Relaxed crystal structures

H2SO4 (P21/c), relaxed in r2SCAN+D4:
{"group": "P2_1/c", "cell": {"a": 7.678, "b": 4.554, "c": 8.481, "beta": 107.97}, "sites": [["H", "4e", 0.0824, 0.2224, 0.4221], ["H", "4e", 0.377, 0.1721, 0.813], ["S", "4e", 0.2357, 0.569, 0.8214], ["O", "4e", 0.0874, 0.5393, 0.6693], ["O", "4e", 0.1783, 0.0688, 0.4645], ["O", "4e", 0.3058, 0.6451, 0.3741], ["O", "4e", 0.4015, 0.1141, 0.3111]]}

S8O (Cm), relaxed in r2SCAN+D4:
{"group": "Cm", "cell": {"a": 8.14, "b": 8.581, "c": 7.489, "beta": 116.24}, "sites": [["S", "2a", 0.0312, 0, 0.3481], ["S", "4b", 0.1519, 0.2024, 0.2626], ["S", "4b", 0.9394, 0.2772, 1.0165], ["S", "4b", 0.9523, 0.1926, 0.7631], ["S", "2a", 0.7873, 0, 0.6654], ["O", "2a", 0.8354, 0, 0.2079]]}

C4H6S4 (P-1), relaxed in r2SCAN+D4:
{"group": "P-1", "cell": {"a": 8.738, "b": 6.624, "c": 3.905, "alpha": 68.83, "beta": 111.88, "gamma": 80.31}, "sites": [["C", "2i", 0.0883, -0.0022, 0.0153], ["C", "2i", 0.4059, 0.7891, 0.1017], ["S", "2i", 0.1509, 0.2218, -0.0242], ["S", "2i", 0.2094, 0.737, 0.0866], ["H", "2i", 0.4887, 0.6349, 0.1306], ["H", "2i", 0.4753, 0.817, 0.3676], ["H", "2i", 0.3734, 0.9394, 0.8155]]}

C4H6S4 (P-1), relaxed in r2SCAN+rVV10:
{"group": "P-1", "cell": {"a": 8.694, "b": 6.58, "c": 3.856, "alpha": 68.5, "beta": 111.62, "gamma": 80.38}, "sites": [["C", "2i", 0.0885, -0.0022, 0.0143], ["C", "2i", 0.407, 0.7875, 0.0994], ["S", "2i", 0.1516, 0.2239, -0.0279], ["S", "2i", 0.2096, 0.735, 0.0858], ["H", "2i", 0.4897, 0.6325, 0.1266], ["H", "2i", 0.4771, 0.814, 0.37], ["H", "2i", 0.3743, 0.9403, 0.8095]]}

SCl2·H2O (P21), relaxed in r2SCAN+D4:
{"group": "P2_1", "cell": {"a": 10.091, "b": 4.07, "c": 5.723, "beta": 105.97}, "sites": [["O", "2a", 0.0897, 0, 0.0602], ["H", "2a", -0.0304, 0.3026, -0.0226], ["H", "2a", 0.1229, 0.0102, 0.235], ["S", "2a", 0.3025, 0.1808, 0.8577], ["Cl", "2a", 0.4629, 0.3114, 0.7276], ["Cl", "2a", 0.1412, 1.3823, 0.5993]]}

SBr2·H2O (P21), relaxed in r2SCAN+D4:
{"group": "P2_1", "cell": {"a": 7.972, "b": 4.326, "c": 7.057, "beta": 103}, "sites": [["O", "2a", 0.0248, 0, 0.1085], ["H", "2a", 0.002, 0.1928, 0.0303], ["H", "2a", 0.1386, 0.0251, 0.1901], ["S", "2a", 0.1586, 0.4885, 0.6229], ["Br", "2a", 0.3557, 0.2656, 0.8553], ["Br", "2a", 0.3003, 0.5154, 0.3865]]}

S2Cl2·H2O (P21), relaxed in r2SCAN+D4:
{"group": "P2_1", "cell": {"a": 9.885, "b": 4.249, "c": 6.782, "beta": 81.38}, "sites": [["O", "2a", 0.0197, 0, 0.1076], ["H", "2a", 0.0039, 0.1924, 0.031], ["H", "2a", 0.112, 0.0187, 0.1362], ["S", "2a", 0.1618, 0.4515, 0.531], ["S", "2a", 0.28, 0.191, 0.6642], ["Cl", "2a", 0.2568, 0.4933, 0.229], ["Cl", "2a", 0.4318, 0.4691, 0.7608]]}

SOCl2·H2O (P21), relaxed in r2SCAN+D4:
{"group": "P2_1", "cell": {"a": 8.047, "b": 4.416, "c": 6.761, "beta": 96.29}, "sites": [["O", "2a", 0.0356, 0, 0.1058], ["H", "2a", 0.014, 0.1881, 0.0274], ["H", "2a", 0.1484, 0.0146, 0.1695], ["S", "2a", 0.1801, 0.5779, 0.6159], ["O", "2a", 0.1447, 0.8985, 0.6125], ["Cl", "2a", 0.3705, 0.5063, 0.8495], ["Cl", "2a", 0.3248, 0.5057, 0.3744]]}

SOCl2·H2O (P21), relaxed in r2SCAN:
{"group": "P2_1", "cell": {"a": 8.338, "b": 4.475, "c": 6.842, "beta": 97.04}, "sites": [["O", "2a", 0.0288, 0, 0.1065], ["H", "2a", 0.0112, 0.1863, 0.0289], ["H", "2a", 0.1365, 0.0136, 0.1754], ["S", "2a", 0.1805, 0.5748, 0.615], ["O", "2a", 0.1423, 0.8896, 0.6079], ["Cl", "2a", 0.3686, 0.5159, 0.8454], ["Cl", "2a", 0.3175, 0.5024, 0.3759]]}

(H3O)HS2O3Cl4 (P21), relaxed in r2SCAN+D4:
{"group": "P2_1", "cell": {"a": 14.224, "b": 4.471, "c": 8.312, "beta": 100.48}, "sites": [["Cl", "2a", 0.1257, 0.5, 0.0008], ["O", "2a", 0.0696, 0.0006, 0.1948], ["H", "2a", 0.0988, 0.1797, 0.149], ["H", "2a", 0.0987, 0.8196, 0.1502], ["H", "2a", 1, 0.0021, 0.1392], ["S", "2a", 0.1266, 0.5342, 0.5711], ["O", "2a", 0.0654, 0.7835, 0.5914], ["O", "2a", 0.1549, 0.503, 0.414], ["S", "2a", 0.3284, 0.303, 0.2716], ["Cl", "2a", 0.3946, 0.3138, 0.5174], ["Cl", "2a", 0.4516, 0.3057, 0.1674], ["O", "2a", 0.2854, 1.0105, 0.2411], ["Cl", "2a", 0.2952, 0.8675, 0.8062], ["H", "2a", 0.244, 0.7545, 0.9053]]}

SOCl2·H2O (P21), relaxed in r2SCAN+D4:
{"group": "P2_1", "cell": {"a": 9.887, "b": 4.331, "c": 5.738, "beta": 95.09}, "sites": [["O", "2a", 0.068, 0, 0.0717], ["H", "2a", 0.0948, 0.9956, 0.2376], ["H", "2a", 0.014, 0.1895, 1.0382], ["S", "2a", 0.2184, 0.1543, 0.7084], ["O", "2a", 0.1258, -0.0618, 0.5851], ["Cl", "2a", 0.3388, 0.3224, 0.4528], ["Cl", "2a", 0.3705, 0.8981, 0.8993]]}
